Relaxed crystal structures

BiSb4S8 (F-43m), relaxed in r2SCAN+rVV10:
{"group": "F-43m", "cell": {"a": 11.334}, "sites": [["Bi", "4a", 0, 0, 0], ["Sb", "16e", 0.3826, 0.3826, 0.3826], ["S", "16e", 0.1335, 0.1335, 0.1335], ["S", "16e", 0.6159, 0.6159, 0.6159]]}

InSb2Te4 (R-3m), relaxed in r2SCAN:
{"group": "R-3m", "cell": {"a": 4.315, "c": 42.746}, "sites": [["In", "3a", 0, 0, 0], ["Sb", "6c", 0, 0, 0.4228], ["Te", "6c", 0, 0, 0.1291], ["Te", "6c", 0, 0, 0.2904]]}

Cs2Sb3Te6 (C2/m), relaxed in r2SCAN+rVV10:
{"group": "C2/m", "cell": {"a": 14.89, "b": 4.396, "c": 13.516, "beta": 110.98}, "sites": [["Cs", "4i", 0.6139, 0, 0.3967], ["Sb", "2a", 0, 0, 0], ["Sb", "4i", 0.7888, 0, 0.1609], ["Te", "4i", 0.5775, 0, 0.8953], ["Te", "4i", 0.1732, 0, 0.2009], ["Te", "4i", 0.9001, 0, 0.3773]]}

Tl2Sb3Te6 (C2/m), relaxed in r2SCAN+rVV10:
{"group": "C2/m", "cell": {"a": 7.551, "b": 13.1, "c": 7.931, "beta": 109.12}, "sites": [["Tl", "4g", 0, 0.1613, 0], ["Sb", "2c", 0, 0, 0.5], ["Sb", "4h", 0, 0.3262, 0.5], ["Te", "4i", 0.2652, 0, 0.2735], ["Te", "8j", 0.2534, 0.1622, 0.7382]]}

Tl2Sb3Te6 (R-3m), relaxed in r2SCAN+rVV10:
{"group": "R-3m", "cell": {"a": 4.311, "c": 67.068}, "sites": [["Tl", "6c", 0, 0, 0.7275], ["Sb", "3a", 0, 0, 0], ["Sb", "6c", 0, 0, 0.4537], ["Te", "6c", 0, 0, 0.3601], ["Te", "6c", 0, 0, 0.092], ["Te", "6c", 0, 0, 0.8124]]}
